Relaxed surfaces of LiOK (P4/nmm)

Miller indices refer to the conventional cell with roughly a = 3.6 Å, c = 5.8 Å. A slab's termination, or an adsorbate's site, needn't be the most stable one. Unless it was free, the lattice is the bulk crystal's, which may come from another functional.

A (001) slab (6 K, 6 Li and 6 O atoms), relaxed in r2SCAN+rVV10 with the first 6 atoms held:
18
Lattice="3.5397 0 0 0 3.5397 0 0 0 31.8299" pbc="T T F"
K 2.655 2.655 13.85
O 0.885 0.885 14.902
Li 2.655 0.885 15.915
Li 0.885 2.655 15.915
O 2.655 2.655 16.928
K 0.885 0.885 17.98
K 2.655 2.655 7.735
O 0.885 0.885 8.847
Li 2.655 0.885 9.836
Li 0.885 2.655 9.836
O 2.655 2.655 10.852
K 0.885 0.885 11.902
K 2.655 2.655 19.928
O 0.885 0.885 20.978
Li 2.655 0.885 21.994
Li 0.885 2.655 21.994
O 2.655 2.655 22.983
K 0.885 0.885 24.095

A (001) slab (8 K, 8 Li and 8 O atoms), relaxed in r2SCAN+rVV10 with the first 8 atoms held:
24
Lattice="3.5397 0 0 0 3.5397 0 0 0 37.9" pbc="T T F"
Li 2.655 0.885 15.915
Li 0.885 2.655 15.915
O 2.655 2.655 16.928
K 0.885 0.885 17.98
K 2.655 2.655 19.92
O 0.885 0.885 20.972
Li 2.655 0.885 21.985
Li 0.885 2.655 21.985
K 2.655 2.655 7.735
O 0.885 0.885 8.847
Li 2.655 0.885 9.836
Li 0.885 2.655 9.836
O 2.655 2.655 10.852
K 0.885 0.885 11.902
K 2.655 2.655 13.85
O 0.885 0.885 14.902
O 2.655 2.655 22.998
K 0.885 0.885 24.05
K 2.655 2.655 25.998
O 0.885 0.885 27.048
Li 2.655 0.885 28.064
Li 0.885 2.655 28.064
O 2.655 2.655 29.053
K 0.885 0.885 30.165
